Relaxed structures from a DFT study of interstitial H at the coherent twin boundary on (111) in Al (Fm-3m)

They can include metastable forms, forms that only their symmetry keeps from distorting, and reference structures, such as a clean host or a free molecule. Many lattices were held, and may come from another functional. Learned potentials proposed many of the starting structures, and made any amorphous part.

A periodic cell with the fault and a point defect at one site (192 Al and 1 H atoms), relaxed in r2SCAN:
193
Lattice="8.4618 -4.8854 0 0 9.7708 0 0 0 36.9409" pbc="T T T"
H 2.82 1.628 0.536
Al 5.641 -3.257 2.265
Al 1.417 -0.809 2.26
Al 4.224 -0.809 2.26
Al 7.043 -0.81 2.261
Al 0.007 1.631 2.26
Al 5.633 1.631 2.26
Al 1.411 4.062 2.26
Al 4.229 4.062 2.26
Al 7.059 4.075 2.261
Al 0 6.513 2.265
Al 2.82 6.505 2.261
Al 2.82 1.628 2.385
Al 7.052 -4.072 4.572
Al 5.64 -1.628 4.572
Al 1.4 0.808 4.604
Al 4.24 0.808 4.604
Al 7.05 0.814 4.572
Al -0.001 3.257 4.572
Al 2.82 3.267 4.604
Al 5.641 3.257 4.572
Al 1.411 5.698 4.572
Al 4.23 5.698 4.572
Al 0 8.143 4.572
Al 2.82 8.142 4.572
Al 4.231 -2.443 6.875
Al 7.051 -2.444 6.875
Al 2.82 -0.004 6.887
Al 5.646 -0.003 6.884
Al 1.407 2.444 6.887
Al 4.233 2.444 6.887
Al 7.051 2.442 6.875
Al 0 4.885 6.875
Al 2.82 4.891 6.884
Al 5.64 4.885 6.875
Al 8.456 4.882 6.884
Al 1.409 7.328 6.875
Al 5.641 -3.257 9.199
Al 8.46 -3.257 9.202
Al 4.231 -0.816 9.202
Al 7.053 -0.816 9.201
Al 2.82 1.628 9.201
Al 5.642 1.628 9.202
Al 1.409 4.072 9.202
Al 4.231 4.072 9.202
Al 7.049 4.07 9.201
Al 0 6.513 9.199
Al 2.82 6.516 9.201
Al 1.409 8.955 9.202
Al 7.05 -2.443 11.523
Al 2.82 -0.001 11.522
Al 5.641 -0.001 11.523
Al 1.409 2.443 11.522
Al 4.231 2.443 11.522
Al 7.052 2.442 11.523
Al -0.001 4.886 11.523
Al 2.82 4.886 11.523
Al 5.641 4.886 11.523
Al 8.461 4.885 11.523
Al 1.409 7.327 11.523
Al 4.231 7.327 11.523
Al 7.051 -4.072 13.821
Al 5.641 -1.629 13.821
Al 8.461 -1.629 13.821
Al 1.409 0.813 13.822
Al 4.231 0.813 13.822
Al 7.051 0.814 13.821
Al 2.82 3.257 13.822
Al 5.641 3.257 13.821
Al 1.41 5.7 13.821
Al 4.231 5.7 13.821
Al -0.001 8.142 13.821
Al 2.82 8.141 13.821
Al 5.641 -3.257 16.126
Al 4.23 -0.815 16.126
Al 7.051 -0.815 16.126
Al -0.001 1.628 16.126
Al 2.82 1.628 16.126
Al 5.641 1.628 16.126
Al 1.409 4.071 16.126
Al 4.231 4.071 16.126
Al 7.051 4.071 16.126
Al 0 6.513 16.126
Al 2.82 6.513 16.126
Al 1.41 8.956 16.126
Al 4.231 -2.443 18.428
Al 7.051 -2.443 18.428
Al 0 0 18.429
Al 2.82 -0.001 18.428
Al 5.641 0 18.429
Al 1.41 2.442 18.428
Al 4.231 2.442 18.428
Al 7.051 2.442 18.428
Al 0 4.885 18.428
Al 2.82 4.885 18.429
Al 5.641 4.885 18.428
Al 1.41 7.328 18.428
Al 7.051 -4.072 20.73
Al 2.82 -1.629 20.731
Al 5.641 -1.629 20.73
Al 1.41 0.814 20.731
Al 4.231 0.814 20.731
Al 7.051 0.814 20.73
Al -0.001 3.257 20.731
Al 2.82 3.257 20.731
Al 5.641 3.257 20.731
Al 1.41 5.7 20.73
Al 4.231 5.7 20.73
Al -0.001 8.142 20.73
Al 5.641 -3.257 23.035
Al 8.461 -3.258 23.035
Al 4.231 -0.815 23.035
Al 7.051 -0.815 23.035
Al 2.82 1.628 23.036
Al 5.641 1.628 23.035
Al 1.41 4.071 23.035
Al 4.231 4.071 23.035
Al 7.051 4.071 23.035
Al 0 6.513 23.035
Al 2.82 6.514 23.035
Al 1.409 8.956 23.035
Al 7.051 -2.443 25.334
Al -0.001 -0.001 25.334
Al 2.82 -0.002 25.334
Al 5.641 -0.001 25.334
Al 1.409 2.443 25.334
Al 4.232 2.443 25.334
Al 7.052 2.442 25.334
Al -0.001 4.885 25.334
Al 2.82 4.885 25.334
Al 5.641 4.885 25.334
Al 1.41 7.327 25.334
Al 4.231 7.327 25.334
Al 2.82 -1.629 27.656
Al 5.641 -1.629 27.655
Al 1.409 0.814 27.654
Al 4.231 0.814 27.654
Al 7.052 0.814 27.655
Al 0 3.256 27.656
Al 2.82 3.257 27.654
Al 5.641 3.256 27.656
Al 8.461 3.256 27.655
Al 1.41 5.7 27.655
Al 4.231 5.7 27.655
Al 7.05 5.699 27.655
Al 4.231 -2.443 29.977
Al 7.051 -2.444 29.977
Al 0 0 29.973
Al 2.82 0 29.978
Al 5.64 0 29.973
Al 1.411 2.442 29.978
Al 4.23 2.442 29.978
Al 7.051 2.442 29.977
Al 0 4.885 29.977
Al 2.82 4.884 29.973
Al 5.64 4.885 29.977
Al 1.409 7.328 29.977
Al 5.641 -3.257 32.277
Al 1.41 -0.814 32.276
Al 4.23 -0.814 32.276
Al 7.045 -0.811 32.271
Al 0 1.628 32.276
Al 2.82 1.628 32.288
Al 5.64 1.628 32.276
Al 1.41 4.07 32.276
Al 4.23 4.07 32.276
Al 7.057 4.074 32.271
Al 0 6.513 32.277
Al 2.82 6.506 32.271
Al 7.059 -4.065 34.584
Al 5.631 -1.626 34.584
Al 8.44 -1.617 34.567
Al 1.412 0.815 34.594
Al 4.228 0.815 34.594
Al 7.043 0.821 34.584
Al 2.82 3.254 34.594
Al 5.662 3.269 34.567
Al 1.408 5.689 34.584
Al 4.232 5.689 34.584
Al 0.009 8.145 34.584
Al 2.82 8.117 34.567
Al 7.024 -2.43 36.893
Al 2.82 -0.11 36.855
Al 0.016 0.009 36.895
Al 5.625 0.009 36.895
Al 8.436 0.016 36.893
Al 1.315 2.497 36.855
Al 4.325 2.497 36.855
Al 7.078 2.456 36.893
Al 2.82 4.866 36.895
Al 5.666 4.901 36.893
Al 1.408 7.298 36.893
Al 4.232 7.298 36.893

A periodic cell with the fault and a point defect at one site (192 Al and 1 H atoms), relaxed in r2SCAN:
193
Lattice="8.4618 -4.8854 0 0 9.7708 0 0 0 36.9409" pbc="T T T"
H 1.41 0.814 1.126
Al 5.631 -3.252 2.265
Al 8.433 -3.241 2.284
Al 4.221 -0.809 2.261
Al 7.041 -0.81 2.265
Al 2.848 1.644 2.284
Al 5.649 1.634 2.265
Al 1.41 4.06 2.261
Al 4.24 4.076 2.265
Al 7.06 4.076 2.261
Al 0 6.503 2.265
Al 2.82 6.503 2.265
Al 1.41 8.923 2.284
Al 5.636 -1.626 4.573
Al 8.458 -1.625 4.58
Al 1.41 0.814 4.563
Al 4.235 0.814 4.58
Al 7.051 0.814 4.575
Al 2.823 3.261 4.58
Al 5.645 3.259 4.573
Al 8.459 3.252 4.58
Al 1.41 5.694 4.573
Al 4.23 5.699 4.575
Al 7.046 5.7 4.58
Al 2.822 8.137 4.58
Al 7.049 -2.442 6.875
Al 0.003 0.001 6.873
Al 2.817 0.001 6.873
Al 5.639 0 6.877
Al 1.41 2.438 6.873
Al 4.232 2.443 6.875
Al 7.052 2.443 6.877
Al -0.001 4.884 6.877
Al 2.82 4.884 6.877
Al 5.642 4.886 6.877
Al 1.41 7.326 6.875
Al 4.229 7.328 6.877
Al 5.641 -3.257 9.198
Al 8.461 -3.257 9.197
Al 4.23 -0.814 9.198
Al 7.051 -0.815 9.198
Al 2.82 1.628 9.197
Al 5.64 1.628 9.198
Al 1.41 4.07 9.198
Al 4.23 4.07 9.198
Al 7.051 4.071 9.198
Al 0 6.514 9.198
Al 2.819 6.514 9.198
Al 1.41 8.956 9.197
Al 7.051 -2.443 11.52
Al 2.82 -0.001 11.519
Al 5.641 -0.001 11.519
Al 1.41 2.442 11.519
Al 4.23 2.442 11.52
Al 7.05 2.442 11.519
Al -0.001 4.885 11.519
Al 2.82 4.885 11.519
Al 5.64 4.885 11.519
Al 8.461 4.885 11.519
Al 1.41 7.327 11.52
Al 4.231 7.327 11.519
Al 5.641 -1.629 13.82
Al 1.41 0.814 13.819
Al 4.231 0.814 13.819
Al 7.051 0.814 13.82
Al -0.001 3.257 13.819
Al 2.82 3.257 13.819
Al 5.64 3.256 13.82
Al 8.461 3.256 13.819
Al 1.41 5.699 13.82
Al 4.23 5.699 13.82
Al 7.05 5.699 13.819
Al 2.82 8.141 13.819
Al 5.64 -3.257 16.125
Al 4.231 -0.815 16.125
Al 7.051 -0.815 16.125
Al -0.001 1.628 16.125
Al 2.82 1.628 16.125
Al 5.641 1.628 16.125
Al 1.41 4.071 16.125
Al 4.23 4.071 16.125
Al 7.05 4.07 16.125
Al -0.001 6.513 16.125
Al 2.82 6.513 16.125
Al 1.41 8.956 16.125
Al 4.23 -2.443 18.428
Al 7.051 -2.443 18.428
Al 2.82 -0.001 18.429
Al 5.641 -0.001 18.428
Al 1.41 2.442 18.429
Al 4.23 2.442 18.428
Al 7.051 2.442 18.428
Al -0.001 4.885 18.428
Al 2.82 4.885 18.428
Al 5.64 4.885 18.428
Al 8.461 4.885 18.429
Al 1.41 7.328 18.428
Al 7.051 -4.072 20.731
Al 5.641 -1.629 20.731
Al 1.41 0.814 20.731
Al 4.23 0.814 20.731
Al 7.051 0.814 20.731
Al -0.001 3.256 20.731
Al 2.82 3.256 20.731
Al 5.64 3.256 20.731
Al 1.41 5.699 20.731
Al 4.23 5.699 20.731
Al -0.001 8.142 20.731
Al 2.82 8.142 20.731
Al 1.41 -0.815 23.037
Al 4.231 -0.815 23.036
Al 7.051 -0.815 23.037
Al -0.001 1.628 23.037
Al 2.82 1.628 23.037
Al 5.64 1.628 23.037
Al 1.41 4.072 23.036
Al 4.23 4.071 23.037
Al 7.05 4.07 23.036
Al -0.001 6.514 23.037
Al 2.82 6.514 23.037
Al 5.641 6.513 23.037
Al 7.051 -2.443 25.337
Al 2.821 -0.001 25.337
Al 5.641 -0.001 25.337
Al 8.461 0 25.337
Al 1.41 2.443 25.337
Al 4.23 2.442 25.337
Al 7.05 2.442 25.337
Al 2.82 4.886 25.337
Al 5.64 4.885 25.337
Al 8.46 4.884 25.337
Al 1.41 7.327 25.337
Al 4.231 7.327 25.337
Al 2.82 -1.629 27.658
Al 5.641 -1.629 27.658
Al 1.41 0.814 27.66
Al 4.23 0.813 27.658
Al 7.051 0.814 27.658
Al 0 3.257 27.658
Al 2.82 3.257 27.658
Al 5.64 3.256 27.658
Al 8.461 3.256 27.658
Al 1.41 5.7 27.658
Al 4.23 5.699 27.658
Al 7.051 5.699 27.658
Al 4.23 -2.443 29.979
Al 7.052 -2.444 29.98
Al 2.82 -0.001 29.98
Al 5.64 -0.001 29.979
Al 1.41 2.442 29.98
Al 4.229 2.442 29.98
Al 7.051 2.443 29.979
Al 0 4.885 29.979
Al 2.819 4.885 29.979
Al 5.641 4.884 29.979
Al 8.461 4.885 29.98
Al 1.41 7.329 29.98
Al 1.41 -0.812 32.283
Al 4.232 -0.816 32.281
Al 7.052 -0.815 32.278
Al 0.002 1.626 32.283
Al 2.817 1.626 32.283
Al 5.64 1.627 32.278
Al 8.461 1.629 32.278
Al 1.41 4.073 32.281
Al 4.229 4.07 32.278
Al 7.049 4.069 32.281
Al 2.82 6.514 32.278
Al 5.641 6.513 32.278
Al 5.646 -1.632 34.588
Al 8.459 -1.624 34.582
Al 1.41 0.814 34.6
Al 4.236 0.813 34.582
Al 7.051 0.814 34.586
Al 2.822 3.261 34.582
Al 5.635 3.253 34.588
Al 8.458 3.252 34.582
Al 1.41 5.706 34.588
Al 4.23 5.699 34.586
Al 7.045 5.698 34.582
Al 2.823 8.137 34.582
Al 4.239 -2.448 36.894
Al 7.06 -2.449 36.898
Al 2.848 -0.017 36.874
Al 5.649 -0.006 36.894
Al 4.221 2.437 36.898
Al 7.042 2.437 36.894
Al 1.41 2.474 36.874
Al 0 4.895 36.894
Al 2.82 4.895 36.894
Al 5.632 4.88 36.894
Al 8.433 4.869 36.874
Al 1.41 7.339 36.898
